Relaxed structures: P63/mmc WSe2(0001) on F-43m GaSb(111)A

7 cells of WSe2(0001) on 4 of GaSb(111)A, with [1-540] along [10-1]; the film is strained by −1.0% and −1.0% in the plane and +0.9% along its normal. The learned potential PET-MAD placed the film on the substrate, for up to three pairs of terminations. DFT then relaxed up to 6 Å on each side of the interface, with the rest of the substrate held and the rest of the film rigid, and the same atoms of each slab alone.

The strained slab of P63/mmc WSe2(0001) alone (56 Se and 28 W atoms), relaxed in r2SCAN+rVV10:
84
Lattice="8.6404 0 0 -4.3202 7.4828 0 0 0 38.4" pbc="T T F"
Se 6.737 0.194 7.576
Se 1.183 1.264 7.576
Se 4.269 2.332 7.576
Se -1.286 3.401 7.576
Se 1.8 4.47 7.576
Se 4.886 5.539 7.576
Se -0.669 6.608 7.576
W 3.033 0.907 9.253
W 6.119 1.976 9.253
W 0.565 3.045 9.253
W 3.651 4.114 9.253
W -1.904 5.183 9.253
W 1.182 6.252 9.253
W 4.268 7.321 9.253
Se 6.738 0.194 10.931
Se 1.183 1.263 10.931
Se 4.269 2.332 10.931
Se -1.286 3.401 10.931
Se 1.8 4.47 10.931
Se 4.886 5.539 10.931
Se -0.668 6.608 10.931
Se 3.033 0.899 14.222
Se 6.119 1.968 14.222
Se 0.564 3.037 14.222
Se 3.65 4.106 14.222
Se -1.905 5.175 14.222
Se 1.181 6.244 14.222
Se 4.267 7.313 14.222
W 6.735 0.187 15.901
W 1.181 1.256 15.901
W 4.267 2.325 15.901
W -1.288 3.394 15.901
W 1.798 4.463 15.901
W 4.884 5.532 15.901
W -0.671 6.601 15.901
Se 3.033 0.9 17.579
Se 6.119 1.969 17.579
Se 0.564 3.038 17.579
Se 3.65 4.106 17.579
Se -1.905 5.176 17.579
Se 1.181 6.245 17.579
Se 4.267 7.314 17.579
Se 6.734 0.185 20.819
Se 1.18 1.254 20.819
Se 4.266 2.323 20.819
Se -1.289 3.392 20.819
Se 1.797 4.461 20.819
Se 4.883 5.53 20.819
Se -0.672 6.599 20.819
W 3.032 0.897 22.497
W 6.118 1.966 22.497
W 0.563 3.035 22.497
W 3.649 4.104 22.497
W -1.906 5.173 22.497
W 1.18 6.242 22.497
W 4.266 7.311 22.497
Se 6.735 0.184 24.176
Se 1.181 1.253 24.176
Se 4.266 2.322 24.176
Se -1.288 3.391 24.176
Se 1.798 4.46 24.176
Se 4.884 5.529 24.176
Se -0.671 6.598 24.176
Se 3.035 0.889 27.489
Se 6.121 1.958 27.489
Se 0.566 3.027 27.489
Se 3.652 4.096 27.489
Se -1.903 5.165 27.489
Se 1.183 6.234 27.489
Se 4.269 7.303 27.489
W 6.737 0.177 29.162
W 1.183 1.246 29.162
W 4.269 2.315 29.162
W -1.286 3.384 29.162
W 1.8 4.453 29.162
W 4.886 5.522 29.162
W -0.669 6.591 29.162
Se 3.037 0.89 30.838
Se 6.123 1.959 30.838
Se 0.569 3.028 30.838
Se 3.655 4.097 30.838
Se -1.9 5.166 30.838
Se 1.186 6.235 30.838
Se 4.272 7.304 30.838

The interface (28 Ga, 28 Sb, 56 Se and 28 W atoms), relaxed in r2SCAN+rVV10:
140
Lattice="8.6404 0 0 -4.3202 7.4828 0 0 0 64" pbc="T T F"
Sb 4.328 2.41 6.894
Sb -2.087 6.268 6.899
Sb 2.109 6.266 6.904
Ga 2.681 4.026 8.122
Ga 5.975 4.029 8.121
Ga 4.331 6.895 8.123
Ga 0.008 7.478 8.096
Sb 0.008 0.006 10.716
Sb -2.148 3.733 10.716
Sb 2.162 3.735 10.717
Sb 0.007 7.478 10.743
Ga 2.177 1.242 11.611
Ga 6.477 1.24 11.61
Ga 0.006 4.994 11.61
Ga 4.328 4.988 11.625
Sb 2.16 1.247 14.268
Sb 6.48 1.247 14.268
Sb 0 4.989 14.268
Sb 4.32 4.989 14.268
Ga 0 2.494 15.15
Ga 4.32 2.494 15.15
Ga -2.16 6.236 15.15
Ga 2.16 6.236 15.15
Sb 0 2.494 17.795
Sb 4.32 2.494 17.795
Sb -2.16 6.236 17.795
Sb 2.16 6.236 17.795
Ga 0 0 18.677
Ga 4.32 0 18.677
Ga -2.16 3.741 18.677
Ga 2.16 3.741 18.677
Sb 0 0 21.323
Sb 4.32 0 21.323
Sb -2.16 3.741 21.323
Sb 2.16 3.741 21.323
Ga 2.16 1.247 22.204
Ga 6.48 1.247 22.204
Ga 0 4.989 22.204
Ga 4.32 4.989 22.204
Sb 2.16 1.247 24.85
Sb 6.48 1.247 24.85
Sb 0 4.989 24.85
Sb 4.32 4.989 24.85
Ga -0.003 2.495 25.309
Ga 4.317 2.526 25.854
Ga -2.188 6.223 25.853
Ga 2.187 6.222 25.852
Sb 0.011 2.504 27.806
Sb 4.312 2.611 28.611
Sb -2.256 6.193 28.61
Sb 2.251 6.203 28.61
Ga 4.311 0.013 28.787
Ga -0.008 0.381 29.394
Ga -1.834 3.558 29.377
Ga 1.837 3.597 29.388
Sb 0.003 2.521 31.198
Se 4.393 0.064 33.969
Se 7.471 1.126 33.981
Se 1.93 2.199 33.976
Se 5.009 3.271 33.964
Se -0.545 4.346 33.976
Se 2.543 5.409 33.964
Se -3.014 6.476 33.963
W 2.541 0.415 35.65
W 0.073 2.557 35.645
W 3.16 3.63 35.65
W -2.398 4.695 35.649
W 5.623 1.491 35.652
W 0.695 5.767 35.65
W 3.779 6.83 35.651
Se 4.391 0.063 37.327
Se 7.479 1.133 37.326
Se 1.923 2.201 37.325
Se 5.009 3.273 37.327
Se -0.544 4.338 37.325
Se 2.542 5.408 37.328
Se -3.013 6.476 37.327
Se 0.693 0.791 40.699
Se 3.779 1.86 40.699
Se 6.865 2.929 40.699
Se 1.31 3.998 40.699
Se 4.396 5.067 40.699
Se -1.158 6.136 40.699
Se 1.927 7.205 40.699
W 2.544 0.435 42.377
W 5.63 1.504 42.377
W 0.075 2.573 42.377
W 3.161 3.642 42.377
W -2.393 4.711 42.377
W 0.693 5.78 42.377
W 3.778 6.849 42.377
Se 0.693 0.792 44.056
Se 3.778 1.861 44.056
Se 6.864 2.93 44.056
Se 1.31 3.999 44.056
Se 4.396 5.068 44.056
Se -1.159 6.137 44.056
Se 1.927 7.206 44.056
Se 2.545 0.433 47.296
Se 5.631 1.502 47.296
Se 0.077 2.571 47.296
Se 3.163 3.64 47.296
Se -2.392 4.709 47.296
Se 0.694 5.778 47.296
Se 3.78 6.847 47.296
W 0.694 0.79 48.974
W 3.78 1.859 48.974
W 6.866 2.928 48.974
W 1.311 3.997 48.974
W 4.397 5.066 48.974
W -1.158 6.135 48.974
W 1.928 7.204 48.974
Se 2.546 0.434 50.653
Se 5.632 1.503 50.653
Se 0.077 2.572 50.653
Se 3.163 3.641 50.653
Se -2.391 4.71 50.653
Se 0.695 5.779 50.653
Se 3.78 6.848 50.653
Se 0.703 0.788 53.966
Se 3.789 1.857 53.966
Se 6.875 2.926 53.966
Se 1.32 3.995 53.966
Se 4.406 5.064 53.966
Se -1.149 6.133 53.966
Se 1.937 7.202 53.966
W 2.553 0.432 55.638
W 5.639 1.501 55.638
W 0.084 2.57 55.638
W 3.17 3.639 55.638
W -2.384 4.708 55.638
W 0.701 5.777 55.638
W 3.787 6.846 55.638
Se 0.703 0.791 57.314
Se 3.789 1.86 57.314
Se 6.875 2.929 57.314
Se 1.32 3.998 57.314
Se 4.406 5.067 57.314
Se -1.148 6.136 57.314
Se 1.938 7.205 57.314
